Relaxed structures from a DFT study of these cases:
- Si on Al's site in RuAl (Pm-3m)
- Si on Ru's site in RuAl (Pm-3m)

They can include metastable forms and reference structures, such as a clean host or a free molecule. Learned potentials proposed many of the starting structures, and made any amorphous part.

A periodic cell (Al108Ru107Si), relaxed in r2SCAN:
216
Lattice="8.9509 8.9509 8.9509 -8.9509 8.9509 -8.9509 -8.9509 -8.9509 8.9509" pbc="T T T"
Al -7.386 7.386 -7.386
Ru -8.951 5.966 -5.966
Ru -5.966 8.951 -5.966
Ru -5.944 5.944 -5.944
Al -10.439 4.47 -4.47
Al -7.463 4.47 -4.47
Al -4.475 4.475 -4.475
Al -7.465 7.465 -4.486
Al -4.47 7.463 -4.47
Al -4.47 10.439 -4.47
Ru -11.934 2.98 -2.98
Ru -8.951 2.979 -2.979
Ru -5.968 2.98 -2.98
Ru -3.007 3.007 -3.007
Ru -8.951 5.969 -2.983
Ru -5.97 5.97 -2.983
Ru -2.98 5.968 -2.98
Ru -5.969 8.951 -2.983
Ru -2.979 8.951 -2.979
Ru -2.98 11.934 -2.98
Al -1.565 1.565 -1.565
Al -13.437 1.486 -1.486
Al -10.445 1.487 -1.487
Al -7.457 1.487 -1.487
Al -4.465 1.486 -1.486
Al -10.443 4.475 -1.492
Al -7.459 4.475 -1.492
Al -4.481 4.481 -1.488
Al -1.486 4.465 -1.486
Al -7.464 7.464 -1.494
Al -4.475 7.459 -1.492
Al -1.487 7.457 -1.487
Al -4.475 10.443 -1.492
Al -1.487 10.445 -1.487
Al -1.486 13.437 -1.486
Ru -15.032 0 0
Ru -11.949 0 0
Ru -8.951 0 0
Ru -5.953 0 0
Ru -2.87 0 0
Si 0 0 0
Ru 0 2.87 0
Ru -11.934 2.982 0
Ru -8.951 2.986 0
Ru -5.968 2.982 0
Ru -2.985 2.985 0
Ru -8.951 5.965 0
Ru -5.972 5.972 0
Ru -2.982 5.968 0
Ru 0 5.953 0
Ru -5.965 8.951 0
Ru -2.986 8.951 0
Ru 0 8.951 0
Ru -2.982 11.934 0
Ru 0 11.949 0
Ru 0 15.032 0
Al -13.437 -1.486 1.486
Al -10.445 -1.487 1.487
Al -7.457 -1.487 1.487
Al -4.465 -1.486 1.486
Al -13.437 1.486 1.486
Al -10.445 1.487 1.487
Al -7.457 1.487 1.487
Al -4.465 1.486 1.486
Al -10.443 4.475 1.492
Al -7.459 4.475 1.492
Al -4.481 4.481 1.488
Al -1.486 4.465 1.486
Al 1.486 4.465 1.486
Al -7.464 7.464 1.494
Al -4.475 7.459 1.492
Al -1.487 7.457 1.487
Al 1.487 7.457 1.487
Al -4.475 10.443 1.492
Al -1.487 10.445 1.487
Al 1.487 10.445 1.487
Al -1.486 13.437 1.486
Al 1.486 13.437 1.486
Al -1.565 -1.565 1.565
Al -1.565 1.565 1.565
Al 1.565 1.565 1.565
Ru 0 0 2.87
Ru -11.934 -2.98 2.98
Ru -8.951 -2.979 2.979
Ru -5.968 -2.98 2.98
Ru -3.007 -3.007 3.007
Ru -11.934 0 2.982
Ru -8.951 0 2.986
Ru -5.968 0 2.982
Ru -2.985 0 2.985
Ru -11.934 2.98 2.98
Ru -8.951 2.979 2.979
Ru -5.968 2.98 2.98
Ru -3.007 3.007 3.007
Ru 0 2.985 2.985
Ru 3.007 3.007 3.007
Ru -8.951 5.969 2.983
Ru -5.97 5.97 2.983
Ru -2.98 5.968 2.98
Ru 0 5.968 2.982
Ru 2.98 5.968 2.98
Ru -5.969 8.951 2.983
Ru -2.979 8.951 2.979
Ru 0 8.951 2.986
Ru 2.979 8.951 2.979
Ru -2.98 11.934 2.98
Ru 0 11.934 2.982
Ru 2.98 11.934 2.98
Al -10.439 -4.47 4.47
Al -7.463 -4.47 4.47
Al -4.475 -4.475 4.475
Al -10.443 -1.492 4.475
Al -7.459 -1.492 4.475
Al -4.481 -1.488 4.481
Al -1.486 -1.486 4.465
Al -10.443 1.492 4.475
Al -7.459 1.492 4.475
Al -4.481 1.488 4.481
Al -1.486 1.486 4.465
Al 1.486 1.486 4.465
Al -10.439 4.47 4.47
Al -7.463 4.47 4.47
Al -4.475 4.475 4.475
Al -1.488 4.481 4.481
Al 1.488 4.481 4.481
Al 4.475 4.475 4.475
Al -7.465 7.465 4.486
Al -4.47 7.463 4.47
Al -1.492 7.459 4.475
Al 1.492 7.459 4.475
Al 4.47 7.463 4.47
Al -4.47 10.439 4.47
Al -1.492 10.443 4.475
Al 1.492 10.443 4.475
Al 4.47 10.439 4.47
Ru -5.944 -5.944 5.944
Ru -5.944 5.944 5.944
Ru 5.944 5.944 5.944
Ru -8.951 -5.966 5.966
Ru -8.951 -2.983 5.969
Ru -5.97 -2.983 5.97
Ru -2.98 -2.98 5.968
Ru -8.951 0 5.965
Ru -5.972 0 5.972
Ru -2.982 0 5.968
Ru 0 0 5.953
Ru -8.951 2.983 5.969
Ru -5.97 2.983 5.97
Ru -2.98 2.98 5.968
Ru 0 2.982 5.968
Ru 2.98 2.98 5.968
Ru -8.951 5.966 5.966
Ru -2.983 5.97 5.97
Ru 0 5.972 5.972
Ru 2.983 5.97 5.97
Ru -5.966 8.951 5.966
Ru -2.983 8.951 5.969
Ru 0 8.951 5.965
Ru 2.983 8.951 5.969
Ru 5.966 8.951 5.966
Al -7.386 -7.386 7.386
Al -7.386 7.386 7.386
Al 7.386 7.386 7.386
Al -7.465 -4.486 7.465
Al -4.47 -4.47 7.463
Al -7.464 -1.494 7.464
Al -4.475 -1.492 7.459
Al -1.487 -1.487 7.457
Al -7.464 1.494 7.464
Al -4.475 1.492 7.459
Al -1.487 1.487 7.457
Al 1.487 1.487 7.457
Al -7.465 4.486 7.465
Al -4.47 4.47 7.463
Al -1.492 4.475 7.459
Al 1.492 4.475 7.459
Al 4.47 4.47 7.463
Al -4.486 7.465 7.465
Al -1.494 7.464 7.464
Al 1.494 7.464 7.464
Al 4.486 7.465 7.465
Ru -5.966 -5.966 8.951
Ru -5.969 -2.983 8.951
Ru -2.979 -2.979 8.951
Ru -5.965 0 8.951
Ru -2.986 0 8.951
Ru 0 0 8.951
Ru -5.969 2.983 8.951
Ru -2.979 2.979 8.951
Ru 0 2.986 8.951
Ru 2.979 2.979 8.951
Ru -5.966 5.966 8.951
Ru -2.983 5.969 8.951
Ru 0 5.965 8.951
Ru 2.983 5.969 8.951
Ru 5.966 5.966 8.951
Al -4.47 -4.47 10.439
Al -4.475 -1.492 10.443
Al -1.487 -1.487 10.445
Al -4.475 1.492 10.443
Al -1.487 1.487 10.445
Al 1.487 1.487 10.445
Al -4.47 4.47 10.439
Al -1.492 4.475 10.443
Al 1.492 4.475 10.443
Al 4.47 4.47 10.439
Ru -2.98 -2.98 11.934
Ru -2.982 0 11.934
Ru 0 0 11.949
Ru -2.98 2.98 11.934
Ru 0 2.982 11.934
Ru 2.98 2.98 11.934
Al -1.486 -1.486 13.437
Al -1.486 1.486 13.437
Al 1.486 1.486 13.437
Ru 0 0 15.032

A periodic cell (Al107Ru108Si), relaxed in r2SCAN:
216
Lattice="8.9509 8.9509 8.9509 -8.9509 8.9509 -8.9509 -8.9509 -8.9509 8.9509" pbc="T T T"
Ru -8.954 5.97 -5.964
Ru -5.964 5.97 -5.964
Ru -6.001 8.985 -6.001
Al -10.444 4.474 -4.474
Al -7.459 4.476 -4.476
Al -4.474 4.474 -4.474
Al -7.459 7.467 -4.483
Al -4.482 7.466 -4.482
Al -4.483 10.443 -4.483
Ru -11.937 2.983 -2.981
Ru -8.951 2.983 -2.984
Ru -5.968 2.983 -2.984
Ru -2.981 2.983 -2.981
Ru -8.95 5.97 -2.986
Ru -5.968 5.97 -2.986
Ru -2.984 5.967 -2.984
Ru -5.964 8.948 -2.986
Ru -2.986 8.951 -2.986
Ru -2.986 11.934 -2.986
Al -13.434 1.492 -1.484
Al -10.443 1.492 -1.491
Al -7.459 1.492 -1.491
Al -4.475 1.492 -1.491
Al -1.484 1.492 -1.484
Al -10.442 4.477 -1.493
Al -7.459 4.476 -1.492
Al -4.477 4.477 -1.493
Al -1.485 4.469 -1.485
Al -7.459 7.459 -1.493
Al -4.474 7.458 -1.491
Al -1.493 7.46 -1.493
Al -4.476 10.443 -1.493
Al -1.492 10.443 -1.492
Al -1.493 13.425 -1.493
Ru -14.952 0.034 0.034
Ru -8.952 0 0
Ru -5.967 0 0
Ru 0.034 0.034 0.034
Ru 0.034 2.95 0.034
Ru -11.937 2.986 -0.003
Ru -8.952 2.984 0
Ru -5.967 2.984 0
Ru -2.981 2.986 -0.003
Ru -8.951 5.967 0
Ru -5.968 5.967 0
Ru -2.981 5.965 0.001
Ru -0.003 5.965 -0.003
Ru -5.967 8.951 -0.001
Ru -2.984 8.951 0
Ru 0 8.95 0
Ru -2.984 11.934 0
Ru 0 11.935 0
Ru -0.003 14.921 -0.003
Al -13.434 -1.484 1.492
Al -10.443 -1.491 1.492
Al -7.459 -1.491 1.492
Al -4.475 -1.491 1.492
Al -1.484 -1.484 1.492
Al -13.39 1.492 1.492
Al -10.444 1.492 1.492
Al -7.459 1.492 1.492
Al -4.474 1.492 1.492
Al -1.528 1.492 1.492
Si 1.492 1.492 1.492
Al -10.443 4.475 1.492
Al -7.459 4.474 1.492
Al -4.475 4.475 1.492
Al -1.484 4.468 1.492
Al 1.492 4.512 1.492
Al -7.459 7.46 1.492
Al -4.475 7.458 1.492
Al -1.491 7.458 1.492
Al 1.492 7.457 1.492
Al -4.476 10.443 1.492
Al -1.491 10.443 1.492
Al 1.492 10.443 1.492
Al -1.491 13.427 1.492
Al 1.492 13.428 1.492
Al 1.492 16.373 1.492
Ru 0.034 0.034 2.95
Ru 0.034 2.95 2.95
Ru 2.95 2.95 2.95
Ru -11.937 -2.981 2.983
Ru -8.951 -2.984 2.983
Ru -5.968 -2.984 2.983
Ru -2.981 -2.981 2.983
Ru -11.937 -0.003 2.986
Ru -8.952 0 2.984
Ru -5.967 0 2.984
Ru -2.981 -0.003 2.986
Ru -11.937 2.986 2.986
Ru -8.952 2.984 2.984
Ru -5.967 2.984 2.984
Ru -2.981 2.986 2.986
Ru -8.951 5.967 2.983
Ru -5.968 5.967 2.983
Ru -2.981 5.965 2.983
Ru -0.003 5.965 2.986
Ru 2.986 5.965 2.986
Ru -5.967 8.951 2.984
Ru -2.984 8.951 2.983
Ru 0 8.95 2.984
Ru 2.984 8.95 2.984
Ru -2.984 11.934 2.983
Ru 0 11.935 2.984
Ru 2.984 11.935 2.984
Al -10.444 -4.474 4.474
Al -7.459 -4.476 4.476
Al -4.474 -4.474 4.474
Al -10.442 -1.493 4.477
Al -7.459 -1.492 4.476
Al -4.477 -1.493 4.477
Al -1.485 -1.485 4.469
Al -10.443 1.492 4.475
Al -7.459 1.492 4.474
Al -4.475 1.492 4.475
Al -1.484 1.492 4.468
Al 1.492 1.492 4.512
Al -10.442 4.477 4.477
Al -7.459 4.476 4.476
Al -4.477 4.477 4.477
Al -1.485 4.469 4.469
Al 1.492 4.468 4.468
Al 4.469 4.469 4.469
Al -7.459 7.459 4.476
Al -4.474 7.458 4.474
Al -1.493 7.46 4.477
Al 1.492 7.458 4.475
Al 4.477 7.46 4.477
Al -4.476 10.443 4.476
Al -1.492 10.443 4.476
Al 1.492 10.443 4.474
Al 4.476 10.443 4.476
Ru -8.954 -5.964 5.97
Ru -5.964 -5.964 5.97
Ru -8.95 -2.986 5.97
Ru -5.968 -2.986 5.97
Ru -2.984 -2.984 5.967
Ru -8.951 0 5.967
Ru -5.968 0 5.967
Ru -2.981 0.001 5.965
Ru -0.003 -0.003 5.965
Ru -8.951 2.983 5.967
Ru -5.968 2.983 5.967
Ru -2.981 2.983 5.965
Ru -0.003 2.986 5.965
Ru 2.986 2.986 5.965
Ru -8.95 5.97 5.97
Ru -5.968 5.97 5.97
Ru -2.984 5.967 5.967
Ru 0.001 5.965 5.965
Ru 2.983 5.965 5.965
Ru 5.967 5.967 5.967
Ru -5.964 8.948 5.97
Ru -2.986 8.951 5.97
Ru 0 8.951 5.967
Ru 2.983 8.951 5.967
Ru 5.97 8.951 5.97
Al -7.459 -4.483 7.467
Al -4.482 -4.482 7.466
Al -7.459 -1.493 7.459
Al -4.474 -1.491 7.458
Al -1.493 -1.493 7.46
Al -7.459 1.492 7.46
Al -4.475 1.492 7.458
Al -1.491 1.492 7.458
Al 1.492 1.492 7.457
Al -7.459 4.476 7.459
Al -4.474 4.474 7.458
Al -1.493 4.477 7.46
Al 1.492 4.475 7.458
Al 4.477 4.477 7.46
Al -7.459 7.467 7.467
Al -4.482 7.466 7.466
Al -1.491 7.458 7.458
Al 1.492 7.458 7.458
Al 4.474 7.458 7.458
Al 7.466 7.466 7.466
Ru -5.964 -2.986 8.948
Ru -5.964 5.97 8.948
Ru -2.986 8.948 8.948
Ru 5.97 8.948 8.948
Ru -6.001 -6.001 8.985
Ru -2.986 -2.986 8.951
Ru -5.967 -0.001 8.951
Ru -2.984 0 8.951
Ru 0 0 8.95
Ru -5.967 2.984 8.951
Ru -2.984 2.983 8.951
Ru 0 2.984 8.95
Ru 2.984 2.984 8.95
Ru -2.986 5.97 8.951
Ru 0 5.967 8.951
Ru 2.983 5.967 8.951
Ru 5.97 5.97 8.951
Al -4.483 -4.483 10.443
Al -4.476 -1.493 10.443
Al -1.492 -1.492 10.443
Al -4.476 1.492 10.443
Al -1.491 1.492 10.443
Al 1.492 1.492 10.443
Al -4.476 4.476 10.443
Al -1.492 4.476 10.443
Al 1.492 4.474 10.443
Al 4.476 4.476 10.443
Ru -2.986 -2.986 11.934
Ru -2.984 0 11.934
Ru 0 0 11.935
Ru -2.984 2.983 11.934
Ru 0 2.984 11.935
Ru 2.984 2.984 11.935
Al -1.493 -1.493 13.425
Al -1.491 1.492 13.427
Al 1.492 1.492 13.428
Ru -0.003 -0.003 14.921
Al 1.492 1.492 16.373
